Relaxed structures from a DFT study of these cases:
- tetrakis(dimethylamido)hafnium adsorbed on a full inhibitor layer of chlorotrimethylsilane (bound by SiMe3Cl + H* → SiC3H9* + HCl; 2.5 per nm²) on amorphous HfO2 with 6.7 OH per nm²
- the reaction Hf(NMe2)4 → HfC8H24N4(H)* (in which the surface's O-H bond parts, with what it took from the surface in brackets; Hf(NMe2)4 = tetrakis(dimethylamido)hafnium) at a full inhibitor layer of chlorotrimethylsilane (bound by SiMe3Cl + H* → SiC3H9* + HCl; 2.5 per nm²) on amorphous HfO2 with 6.7 OH per nm²
- the reaction O-H* + Hf(NMe2)4 → O-Hf(NMe2)3* + HNMe2 (Hf(NMe2)4 = tetrakis(dimethylamido)hafnium) at a full inhibitor layer of chlorotrimethylsilane (bound by SiMe3Cl + H* → SiC3H9* + HCl; 2.5 per nm²) on amorphous HfO2 with 6.7 OH per nm²
- the reaction O-[C3H9Si]* + Hf(NMe2)4 → O-Hf(NMe2)3* + [C3H9Si]NMe2 (Hf(NMe2)4 = tetrakis(dimethylamido)hafnium) at a full inhibitor layer of chlorotrimethylsilane (bound by SiMe3Cl + H* → SiC3H9* + HCl; 2.5 per nm²) on amorphous HfO2 with 6.7 OH per nm²
- tetrakis(dimethylamido)hafnium adsorbed on a full inhibitor layer of chlorotrimethylsilane (bound by SiMe3Cl + H* → SiC3H9* + HCl; 2.5 per nm²), less one molecule per cell, on amorphous HfO2 with 6.7 OH per nm²
- the reaction O-H* + Hf(NMe2)4 → O-Hf(NMe2)3* + HNMe2 (Hf(NMe2)4 = tetrakis(dimethylamido)hafnium) at a full inhibitor layer of chlorotrimethylsilane (bound by SiMe3Cl + H* → SiC3H9* + HCl; 2.5 per nm²), less one molecule per cell, on amorphous HfO2 with 6.7 OH per nm²
- the reaction Hf(NMe2)4 → HfC8H24N4(H)* (in which the surface's O-H bond parts, with what it took from the surface in brackets; Hf(NMe2)4 = tetrakis(dimethylamido)hafnium) at a full inhibitor layer of chlorotrimethylsilane (bound by SiMe3Cl + H* → SiC3H9* + HCl; 2.5 per nm²), less one molecule per cell, on amorphous HfO2 with 6.7 OH per nm²
- the reaction O-[C3H9Si]* + Hf(NMe2)4 → O-Hf(NMe2)3* + [C3H9Si]NMe2 (Hf(NMe2)4 = tetrakis(dimethylamido)hafnium) at a full inhibitor layer of chlorotrimethylsilane (bound by SiMe3Cl + H* → SiC3H9* + HCl; 2.5 per nm²), less one molecule per cell, on amorphous HfO2 with 6.7 OH per nm²

They can include metastable forms and reference structures, such as a clean host or a free molecule. Learned potentials proposed many of the starting structures, and made any amorphous part.

A slab (C14H54Hf29N4O63Si2), relaxed in r2SCAN+rVV10 with the first 49 atoms held:
166
Lattice="11.0452 0 0 -0.3012 10.8186 0 0 0 32.5" pbc="T T F"
H 3.936 6.808 6
O 4.147 7.473 6.655
H 0.503 1.544 7.021
H 2.618 3.776 7.005
O 1.034 0.885 7.479
O 1.971 3.436 7.627
H 6.892 8.544 7.691
O 1.544 9.102 7.869
O 9.528 8.735 8.066
Hf 3.057 7.979 8.209
H 4.377 10.627 8.22
O 2.018 6.307 8.3
O 4.565 9.685 8.312
O 6.901 8.257 8.61
Hf -0.088 9.996 8.559
O 10.165 4.413 8.75
Hf 2.333 1.742 8.914
O 4.261 1.958 8.916
Hf 1.026 4.792 8.981
H 6.879 6.044 8.958
O 9.872 0.572 9.287
O 6.962 5.309 9.578
O 7.571 2.533 9.751
Hf 8.725 8.243 9.782
O 1.72 0.124 9.932
Hf 5.617 9.168 10.042
O 1.548 3.061 10.13
Hf 8.717 4.309 10.109
O 3.958 7.954 10.117
Hf 5.618 2.347 10.356
O 9.403 6.454 10.389
O 10.53 9.066 10.431
O 5.564 0.263 10.567
Hf 8.797 1.012 10.78
O 7.66 9.826 10.836
O 0.983 5.385 10.872
O 5.046 4.194 10.951
O 6.887 7.56 10.973
O 9.74 2.813 11.216
Hf 6.206 5.764 11.69
O 1.466 8.172 11.661
Hf 0.733 10.249 11.7
Hf -0.152 6.857 11.828
Hf 0.517 3.438 11.92
O 7.726 4.499 11.956
O 4.279 2.079 12.061
O 6.846 1.814 12.203
Hf 3.387 7.977 12.179
O 5.192 9.052 12.168
O 9.987 0.173 12.248
O 1.011 1.499 12.356
O 4.185 6.127 12.359
Hf 5.147 0.298 12.648
O 10.281 5.042 12.594
O 2.79 10.192 12.565
Hf 7.389 8.7 12.736
Hf 4.039 3.943 12.836
O 9.412 8.107 12.798
O 2.062 4.04 13.149
O 6.763 6.895 13.475
O 6.717 10.469 13.453
Hf 7.473 3.16 13.576
O 5.803 4.323 13.639
O 0.46 9.914 13.736
O 0.379 6.881 13.92
Hf 10.795 1.071 13.985
O 8.865 1.751 14.247
O -0.059 3.162 14.217
O 3.01 8.095 14.243
O 4.514 0.006 14.556
Hf 10.23 5.168 14.577
Hf 10.171 8.615 14.749
O 3.831 2.724 14.755
O 7.938 8.783 14.847
Hf 2.281 10.083 14.765
O 8.285 4.711 14.852
O 6.553 1.886 15.014
H 5.757 4.965 15.03
Hf 7.889 0.169 15.113
O 1.537 1.222 15.104
Hf 1.876 3.337 15.108
O 3.23 5.15 15.198
Hf 7.443 6.741 15.379
Hf 1.931 6.786 15.372
O 9.615 10.547 15.39
O 9.473 6.859 15.633
O 0.746 5.041 15.81
O 5.851 5.441 15.931
O 0.996 8.618 15.87
Hf 4.851 1.511 15.972
H 8.585 2.996 16.421
O 3.412 0.004 16.71
O 6.638 0.075 16.814
Hf 4.214 4.766 16.99
O 6.764 7.699 17.037
H 6.19 9.968 17.079
O 2.468 3.415 17.182
O 2.885 6.589 17.204
H 8.951 1.495 17.316
O 5.111 2.982 17.313
H 2.731 0.2 17.36
H 0.451 1.177 17.359
C 8.785 2.577 17.408
H 6.113 7.218 17.557
H 9.299 10.226 17.662
H 9.703 3.014 17.805
H 7.648 4.904 17.814
H 6.744 2.738 17.854
H 2.838 7.151 17.978
N 7.671 2.858 18.338
H 0.163 4.822 18.329
C 0.782 1.371 18.382
H 8.688 8.74 18.405
Si 1.763 2.956 18.601
C 9.262 9.658 18.591
H 1.379 0.506 18.693
C 7.686 4.287 18.715
O 4.704 5.503 18.806
H 10.298 9.377 18.828
H 10.95 1.357 19.036
C 0.678 4.368 19.18
H 6.796 4.505 19.299
H 8.594 4.52 19.271
H 3.592 8.488 19.304
H 3.687 1.728 19.48
H 5.661 10.256 19.462
H 1.29 5.153 19.635
H 6.656 7.79 19.679
N 8.681 10.44 19.666
C 3.095 2.57 19.843
Hf 7.993 1.347 19.94
H -0.063 4.047 19.918
H 2.367 7.37 19.944
H 3.787 3.398 19.989
C 3.381 7.757 20.092
Si 4.657 6.377 20.174
H 4.19 10.805 20.266
C 5.257 10.603 20.42
C 6.338 7.134 20.495
H 7.108 6.367 20.616
H 2.658 2.298 20.809
N 6.258 0.968 20.893
H 8.37 8.749 20.908
C 8.805 9.753 20.947
H 3.366 8.309 21.036
H 5.338 9.774 21.136
H 9.859 9.657 21.244
N 9.113 2.366 21.266
H 10.796 1.116 21.393
H 7.595 3.826 21.442
H 6.32 7.723 21.416
H 3.205 4.954 21.639
H 9.232 4.435 21.71
C 4.228 5.335 21.673
H 8.29 10.304 21.747
H 0.061 2.81 21.8
H 4.894 4.474 21.778
C 10.374 1.995 21.88
C 8.57 3.572 21.869
H 4.667 1.718 22.051
C 5.719 1.423 22.155
H 6.272 2.283 22.533
H 4.327 5.943 22.577
H 5.765 0.63 22.918
H 10.247 1.773 22.949
H 8.435 3.451 22.952

A slab (C14H54Hf29N4O63Si2), relaxed in r2SCAN+rVV10 with the first 49 atoms held:
166
Lattice="11.0452 0 0 -0.3012 10.8186 0 0 0 32.5" pbc="T T F"
H 3.936 6.808 6
O 4.147 7.473 6.655
H 0.503 1.544 7.021
H 2.618 3.776 7.005
O 1.034 0.885 7.479
O 1.971 3.436 7.627
H 6.892 8.544 7.691
O 1.544 9.102 7.869
O 9.528 8.735 8.066
Hf 3.057 7.979 8.209
H 4.377 10.627 8.22
O 2.018 6.307 8.3
O 4.565 9.685 8.312
O 6.901 8.257 8.61
Hf -0.088 9.996 8.559
O 10.165 4.413 8.75
Hf 2.333 1.742 8.914
O 4.261 1.958 8.916
Hf 1.026 4.792 8.981
H 6.879 6.044 8.958
O 9.872 0.572 9.287
O 6.962 5.309 9.578
O 7.571 2.533 9.751
Hf 8.725 8.243 9.782
O 1.72 0.124 9.932
Hf 5.617 9.168 10.042
O 1.548 3.061 10.13
Hf 8.717 4.309 10.109
O 3.958 7.954 10.117
Hf 5.618 2.347 10.356
O 9.403 6.454 10.389
O 10.53 9.066 10.431
O 5.564 0.263 10.567
Hf 8.797 1.012 10.78
O 7.66 9.826 10.836
O 0.983 5.385 10.872
O 5.046 4.194 10.951
O 6.887 7.56 10.973
O 9.74 2.813 11.216
Hf 6.206 5.764 11.69
O 1.466 8.172 11.661
Hf 0.733 10.249 11.7
Hf -0.152 6.857 11.828
Hf 0.517 3.438 11.92
O 7.726 4.499 11.956
O 4.279 2.079 12.061
O 6.846 1.814 12.203
Hf 3.387 7.977 12.179
O 5.192 9.052 12.168
O 9.986 0.173 12.25
O 1.012 1.499 12.356
O 4.185 6.128 12.359
Hf 5.145 0.297 12.647
O 10.281 5.042 12.594
O 2.79 10.192 12.566
Hf 7.389 8.699 12.736
Hf 4.04 3.943 12.836
O 9.412 8.107 12.799
O 2.063 4.04 13.149
O 6.763 6.895 13.474
O 6.717 10.469 13.453
Hf 7.474 3.16 13.575
O 5.804 4.325 13.638
O 0.461 9.914 13.737
O 0.381 6.881 13.92
Hf 10.795 1.071 13.986
O -0.057 3.162 14.216
O 3.01 8.096 14.245
O 8.865 1.752 14.251
O 4.512 0.01 14.556
Hf 10.232 5.168 14.577
O 3.833 2.726 14.756
Hf 10.171 8.615 14.751
O 7.937 8.782 14.849
Hf 2.282 10.085 14.764
O 8.286 4.713 14.853
O 6.554 1.889 15.013
H 5.757 4.968 15.022
Hf 7.887 0.169 15.112
O 1.538 1.223 15.105
Hf 1.878 3.338 15.108
O 3.23 5.152 15.197
Hf 7.446 6.74 15.378
Hf 1.931 6.788 15.371
O 9.614 10.546 15.391
O 9.476 6.859 15.634
O 0.748 5.04 15.811
O 5.849 5.443 15.925
O 0.996 8.618 15.871
Hf 4.855 1.511 15.975
H 8.571 2.983 16.426
O 3.412 0.006 16.711
O 6.62 0.073 16.8
Hf 4.218 4.769 16.986
O 6.773 7.687 17.046
H 6.165 9.971 17.075
O 2.476 3.415 17.181
O 2.885 6.587 17.204
H 8.923 1.493 17.342
O 5.119 2.985 17.316
H 2.729 0.203 17.359
H 0.446 1.193 17.361
C 8.773 2.578 17.418
H 6.121 7.202 17.562
H 9.26 10.26 17.666
H 9.7 3.011 17.799
H 7.671 4.924 17.781
H 6.735 2.768 17.879
H 2.847 7.156 17.973
H 0.177 4.829 18.319
C 0.78 1.383 18.384
N 7.671 2.891 18.352
H 8.625 8.791 18.419
Si 1.77 2.962 18.602
C 9.223 9.694 18.596
H 1.374 0.514 18.692
C 7.708 4.328 18.696
O 4.714 5.51 18.803
H 10.255 9.39 18.818
H 10.95 1.372 19.041
C 0.69 4.381 19.175
H 8.625 4.562 19.237
H 3.654 8.521 19.239
H 6.827 4.572 19.282
H 3.678 1.716 19.494
H 1.304 5.168 19.622
H 5.714 10.226 19.609
H 6.709 7.734 19.683
N 8.679 10.494 19.676
C 3.099 2.573 19.846
H -0.052 4.067 19.914
H 2.396 7.454 19.902
Hf 8.022 1.411 19.972
H 3.802 3.393 19.981
C 3.421 7.813 20.042
Si 4.657 6.399 20.16
H 4.533 0.009 20.359
C 6.346 7.124 20.514
C 5.298 10.638 20.535
H 7.091 6.347 20.701
H 2.658 2.32 20.816
N 6.292 1.032 20.935
H 8.333 8.829 20.943
H 3.423 8.382 20.976
C 8.808 9.815 20.96
H 9.865 9.681 21.232
N 9.169 2.428 21.277
H 5.372 9.859 21.308
H 10.829 1.15 21.424
H 7.673 3.914 21.427
H 6.306 7.754 21.407
H 3.14 5.009 21.589
H 9.317 4.5 21.696
C 4.163 5.386 21.658
H 0.124 2.843 21.808
H 4.819 4.524 21.806
H 8.336 10.393 21.768
C 10.421 2.043 21.898
C 8.642 3.648 21.863
H 4.688 1.831 22.041
C 5.744 1.563 22.164
H 6.282 2.457 22.481
H 4.229 6.01 22.554
H 8.498 3.544 22.947
H 5.807 0.827 22.98
H 10.29 1.839 22.97

A slab (C6H30Hf28O63Si2), relaxed in r2SCAN+rVV10 with the first 49 atoms held:
129
Lattice="11.0452 0 0 -0.3012 10.8186 0 0 0 30" pbc="T T F"
H 3.936 6.808 6
O 4.147 7.473 6.655
H 0.503 1.544 7.021
H 2.618 3.776 7.005
O 1.034 0.885 7.479
O 1.971 3.436 7.627
H 6.892 8.544 7.691
O 1.544 9.102 7.87
O 9.528 8.735 8.066
Hf 3.057 7.979 8.209
H 4.377 10.627 8.22
O 2.018 6.307 8.3
O 4.565 9.685 8.312
O 6.901 8.257 8.61
Hf -0.088 9.996 8.559
O 10.165 4.413 8.75
Hf 2.333 1.742 8.914
O 4.261 1.958 8.916
Hf 1.026 4.792 8.981
H 6.879 6.044 8.958
O 9.872 0.572 9.287
O 6.962 5.309 9.578
O 7.571 2.533 9.751
Hf 8.725 8.243 9.782
O 1.72 0.124 9.932
Hf 5.617 9.168 10.042
O 1.548 3.061 10.13
Hf 8.717 4.309 10.109
O 3.958 7.954 10.117
Hf 5.618 2.347 10.356
O 9.403 6.454 10.389
O 10.53 9.066 10.431
O 5.564 0.263 10.567
Hf 8.797 1.012 10.78
O 7.66 9.826 10.836
O 0.983 5.385 10.872
O 5.046 4.194 10.951
O 6.887 7.56 10.973
O 9.74 2.813 11.216
Hf 6.206 5.764 11.69
O 1.466 8.172 11.661
Hf 0.733 10.249 11.7
Hf -0.152 6.857 11.828
Hf 0.517 3.438 11.92
O 7.726 4.499 11.956
O 4.279 2.079 12.061
O 6.846 1.814 12.203
Hf 3.387 7.977 12.179
O 5.192 9.052 12.168
O 9.965 0.175 12.262
O 0.994 1.49 12.348
O 4.18 6.121 12.349
O 2.787 10.185 12.55
Hf 5.163 0.299 12.628
O 10.291 5.044 12.6
Hf 7.387 8.704 12.742
Hf 4.042 3.96 12.817
O 9.408 8.103 12.789
O 2.077 3.979 13.154
O 6.753 6.896 13.472
O 6.702 10.47 13.481
Hf 7.493 3.149 13.592
O 5.81 4.306 13.605
O 0.446 9.913 13.732
O 0.38 6.886 13.925
Hf 10.788 1.072 13.994
O -0.059 3.164 14.214
O 2.999 8.111 14.242
O 8.863 1.744 14.272
O 4.465 0.07 14.526
Hf 10.229 5.164 14.585
Hf 10.146 8.612 14.749
O 8.289 4.706 14.82
O 7.948 8.78 14.833
Hf 2.25 10.081 14.753
O 3.886 2.816 14.924
H 5.793 4.889 14.935
O 6.549 1.9 15.049
Hf 7.902 0.152 15.142
O 1.562 1.238 15.077
Hf 1.871 3.342 15.12
O 3.216 5.233 15.108
Hf 7.423 6.714 15.375
Hf 1.905 6.821 15.382
O 9.623 10.535 15.4
O 9.461 6.854 15.629
O 0.759 5.051 15.815
O 5.877 5.335 15.86
O 0.988 8.638 15.87
Hf 4.867 1.412 15.968
O 3.095 10.758 16.689
O 6.209 10.803 16.693
Hf 4.191 4.818 16.87
O 6.606 7.725 16.909
H 6.079 9.885 16.994
H 10.4 3.001 17.207
O 2.509 3.487 17.187
O 2.952 6.568 17.2
H 2.771 0.036 17.413
H 0.163 1.429 17.358
O 5.1 2.915 17.478
H 5.988 7.25 17.48
H 7.683 4.223 17.79
C -0.054 2.367 17.876
H 5.97 3.004 17.881
H 3.049 7.078 18.007
H 8.31 5.812 18.205
Si 1.495 3.222 18.483
O 5.02 5.596 18.527
C 7.841 4.915 18.624
H 0.598 5.521 18.593
H 10.353 2.129 18.732
H 2.584 1.127 19.304
H 8.575 4.459 19.294
C 1.07 4.839 19.304
Si 6.274 5.379 19.561
C 2.385 2.126 19.702
H 1.963 5.325 19.704
H 6.795 7.783 19.792
H 3.349 2.56 19.98
H 0.38 4.678 20.136
H 5.766 3.038 20.284
C 6.605 6.963 20.488
H 1.795 2.003 20.613
C 5.85 4.013 20.77
H 7.484 6.864 21.13
H 5.759 7.242 21.12
H 4.895 4.217 21.261
H 6.61 3.927 21.55

A slab (C14H54Hf29N4O63Si2), relaxed in r2SCAN+rVV10 with the first 49 atoms held:
166
Lattice="11.0452 0 0 -0.3012 10.8186 0 0 0 32.5" pbc="T T F"
H 3.936 6.808 6
O 4.147 7.473 6.655
H 0.503 1.544 7.021
H 2.618 3.776 7.005
O 1.034 0.885 7.479
O 1.971 3.436 7.627
H 6.892 8.544 7.691
O 1.544 9.102 7.869
O 9.528 8.735 8.066
Hf 3.057 7.979 8.209
H 4.377 10.627 8.22
O 2.018 6.307 8.3
O 4.565 9.685 8.312
O 6.901 8.257 8.61
Hf -0.088 9.996 8.559
O 10.165 4.413 8.75
Hf 2.333 1.742 8.914
O 4.261 1.958 8.916
Hf 1.026 4.792 8.981
H 6.879 6.044 8.958
O 9.872 0.572 9.287
O 6.962 5.309 9.578
O 7.571 2.533 9.751
Hf 8.725 8.243 9.782
O 1.72 0.124 9.932
Hf 5.617 9.168 10.042
O 1.548 3.061 10.13
Hf 8.717 4.309 10.109
O 3.958 7.954 10.117
Hf 5.618 2.347 10.356
O 9.403 6.454 10.389
O 10.53 9.066 10.431
O 5.564 0.263 10.567
Hf 8.797 1.012 10.78
O 7.66 9.826 10.836
O 0.983 5.385 10.872
O 5.046 4.194 10.951
O 6.887 7.56 10.973
O 9.74 2.813 11.216
Hf 6.206 5.764 11.69
O 1.466 8.172 11.661
Hf 0.733 10.249 11.7
Hf -0.152 6.857 11.828
Hf 0.517 3.438 11.92
O 7.726 4.499 11.956
O 4.279 2.079 12.061
O 6.846 1.814 12.203
Hf 3.387 7.977 12.179
O 5.192 9.052 12.168
O 9.97 0.173 12.26
O 0.999 1.49 12.346
O 4.181 6.123 12.354
Hf 5.157 0.298 12.639
O 10.289 5.045 12.596
O 2.792 10.188 12.559
Hf 7.386 8.704 12.741
Hf 4.046 3.954 12.819
O 9.406 8.102 12.795
O 2.079 3.991 13.143
O 6.747 6.896 13.465
O 6.707 10.471 13.479
Hf 7.491 3.149 13.588
O 5.811 4.313 13.609
O 0.453 9.91 13.733
O 0.378 6.885 13.923
Hf 10.793 1.067 13.988
O -0.055 3.162 14.202
O 3.003 8.109 14.245
O 8.87 1.747 14.27
O 4.476 0.087 14.54
Hf 10.231 5.166 14.581
O 8.286 4.716 14.815
Hf 10.151 8.611 14.753
O 7.937 8.77 14.845
Hf 2.267 10.098 14.757
O 3.888 2.812 14.901
O 6.562 1.909 15.047
H 5.758 4.896 14.951
Hf 7.901 0.158 15.137
O 1.571 1.23 15.07
Hf 1.873 3.346 15.104
O 3.197 5.203 15.133
Hf 7.43 6.698 15.357
Hf 1.907 6.819 15.377
O 9.62 10.532 15.396
O 9.464 6.851 15.63
O 0.749 5.045 15.817
O 5.843 5.35 15.872
O 0.988 8.635 15.877
Hf 4.887 1.463 15.998
O 6.529 0.007 16.706
O 3.121 10.774 16.704
Hf 4.178 4.788 16.902
H 10.424 2.856 17.007
O 6.639 7.631 16.959
H 6.069 9.922 17.023
H 0.101 1.248 17.192
O 2.472 3.426 17.178
H 8.064 3.362 17.22
O 2.93 6.566 17.192
H 2.801 0.082 17.426
O 5.082 2.934 17.484
H 6.009 7.096 17.46
C 10.95 2.195 17.701
H 7.679 5.024 17.659
H 3.05 7.122 17.963
C 7.997 4.061 18.067
H 5.874 3.152 18.154
Si 1.475 2.921 18.397
H 10.258 1.99 18.524
H 9.002 4.199 18.49
O 4.9 5.583 18.622
H 5.476 8.598 18.739
H 7.643 1.586 18.918
H 0.623 5.176 18.916
H 7.802 7.955 18.921
N 7.04 3.607 19.072
H 4.805 10.174 19.147
H 1.837 0.576 19.162
H 3.363 1.488 19.224
H 9.392 7.267 19.255
H 2.207 8.728 19.254
C 2.286 1.546 19.4
C 1.122 4.39 19.49
C 5.271 9.276 19.568
C 7.496 2.368 19.679
H 2.462 7.042 19.735
C 8.424 7.532 19.708
H 2.052 4.806 19.887
H 6.229 9.578 19.996
Hf 6.119 5.245 20.099
C 2.471 8.074 20.091
H 8.455 2.49 20.21
H 4.017 3.486 20.325
H 0.489 4.116 20.338
N 7.794 6.374 20.299
H 6.76 2.003 20.397
H 2.135 1.703 20.471
H 8.628 8.311 20.464
H 9.651 5.49 20.791
H 1.667 8.155 20.828
Si 4.116 8.564 20.828
C 8.674 5.714 21.241
H 4.63 2.149 21.299
C 4.398 3.226 21.319
H 8.255 4.752 21.572
N 4.819 7.105 21.606
N 5.555 4.024 21.654
H 3.024 5.977 21.705
H 3.251 10.697 21.659
H 3.568 3.364 22.034
H 6.656 8.068 22.033
H 8.856 6.317 22.148
C 3.814 9.883 22.126
C 3.771 6.401 22.375
C 5.897 7.476 22.544
H 4.745 10.31 22.506
H 6.42 2.575 22.926
C 6.097 3.63 22.928
H 4.223 5.584 22.935
H 6.379 6.573 22.931
H 3.229 9.53 22.979
H 3.264 7.071 23.085
H 6.959 4.24 23.204
H 5.509 8.042 23.401
H 5.354 3.727 23.738

A slab (C9H39Hf29N3O63Si), relaxed in r2SCAN+rVV10 with the first 49 atoms held:
144
Lattice="11.0452 0 0 -0.3012 10.8186 0 0 0 32.5" pbc="T T F"
H 3.936 6.808 6
O 4.147 7.473 6.655
H 0.503 1.544 7.021
H 2.618 3.776 7.005
O 1.034 0.885 7.479
O 1.971 3.436 7.627
H 6.892 8.544 7.691
O 1.544 9.102 7.869
O 9.528 8.735 8.066
Hf 3.057 7.979 8.209
H 4.377 10.627 8.22
O 2.018 6.307 8.3
O 4.565 9.685 8.312
O 6.901 8.257 8.61
Hf -0.088 9.996 8.559
O 10.165 4.413 8.75
Hf 2.333 1.742 8.914
O 4.261 1.958 8.916
Hf 1.026 4.792 8.981
H 6.879 6.044 8.958
O 9.872 0.572 9.287
O 6.962 5.309 9.578
O 7.571 2.533 9.751
Hf 8.725 8.243 9.782
O 1.72 0.124 9.932
Hf 5.617 9.168 10.042
O 1.548 3.061 10.13
Hf 8.717 4.309 10.109
O 3.958 7.954 10.117
Hf 5.618 2.347 10.356
O 9.403 6.454 10.389
O 10.53 9.066 10.431
O 5.564 0.263 10.567
Hf 8.797 1.012 10.78
O 7.66 9.826 10.836
O 0.983 5.385 10.872
O 5.046 4.194 10.951
O 6.887 7.56 10.973
O 9.74 2.813 11.216
Hf 6.206 5.764 11.69
O 1.466 8.172 11.661
Hf 0.733 10.249 11.7
Hf -0.152 6.857 11.828
Hf 0.517 3.438 11.92
O 7.726 4.499 11.956
O 4.279 2.079 12.061
O 6.846 1.814 12.203
Hf 3.387 7.977 12.179
O 5.192 9.052 12.168
O 9.964 0.173 12.262
O 0.993 1.488 12.341
O 4.181 6.122 12.35
Hf 5.158 0.298 12.634
O 10.29 5.044 12.597
O 2.79 10.186 12.554
Hf 7.387 8.705 12.741
Hf 4.048 3.959 12.82
O 9.407 8.101 12.791
O 2.081 3.98 13.145
O 6.747 6.899 13.469
O 6.704 10.471 13.48
Hf 7.491 3.149 13.591
O 5.813 4.312 13.612
O 0.448 9.91 13.73
O 0.376 6.884 13.927
Hf 10.79 1.068 13.988
O -0.057 3.161 14.202
O 2.997 8.108 14.246
O 8.867 1.747 14.274
O 4.47 0.082 14.535
Hf 10.228 5.163 14.582
O 8.285 4.712 14.821
Hf 10.148 8.611 14.751
O 7.943 8.777 14.837
Hf 2.257 10.091 14.756
O 3.896 2.82 14.919
H 5.78 4.898 14.963
Hf 7.903 0.154 15.139
O 1.575 1.232 15.056
O 6.559 1.901 15.05
Hf 1.872 3.342 15.108
O 3.2 5.224 15.115
Hf 7.425 6.712 15.368
Hf 1.899 6.82 15.383
O 9.622 10.534 15.396
O 9.461 6.851 15.632
O 0.748 5.037 15.817
O 5.861 5.352 15.881
O 0.984 8.642 15.873
Hf 4.88 1.435 15.985
O 3.11 10.77 16.697
O 6.223 10.804 16.702
Hf 4.17 4.799 16.888
H 10.513 2.665 17.018
O 6.663 7.69 16.95
H 6.079 9.887 16.994
O 2.499 3.43 17.172
O 2.892 6.545 17.212
H 0.315 1.138 17.279
H 8.018 3.317 17.251
H 2.825 0.026 17.453
O 5.099 2.915 17.49
H 6.053 7.22 17.533
C 0.031 2.081 17.753
H 7.886 4.994 17.762
H 2.991 7.034 18.029
H 5.854 3.073 18.107
C 8.14 3.984 18.117
Si 1.527 2.967 18.435
H 9.2 4.003 18.398
H 10.384 1.845 18.567
O 4.887 5.568 18.582
H 0.557 5.207 18.723
H 8.996 7.61 18.812
H 7.539 1.521 19.036
N 7.279 3.615 19.235
H 3.514 1.745 19.326
H 6.879 8.801 19.346
H 2.071 0.721 19.371
C 1.058 4.498 19.388
C 2.44 1.739 19.528
H 9.356 6.102 19.672
C 7.607 2.318 19.793
H 1.946 4.992 19.792
C 8.858 7.07 19.761
Hf 6.269 5.268 19.921
N 7.456 6.897 20.073
H 8.627 2.296 20.202
H 0.392 4.269 20.225
C 6.771 8.167 20.237
H 5.697 8.011 20.405
H 9.375 7.636 20.549
H 2.298 1.963 20.588
H 6.917 2.074 20.603
H 4.334 3.426 20.659
H 7.156 8.723 21.104
C 4.415 3.84 21.671
N 5.428 4.875 21.72
H 3.418 4.218 21.945
H 4.649 3 22.343
C 5.545 5.48 23.025
H 6.301 6.267 23.011
H 4.593 5.924 23.354
H 5.838 4.743 23.787
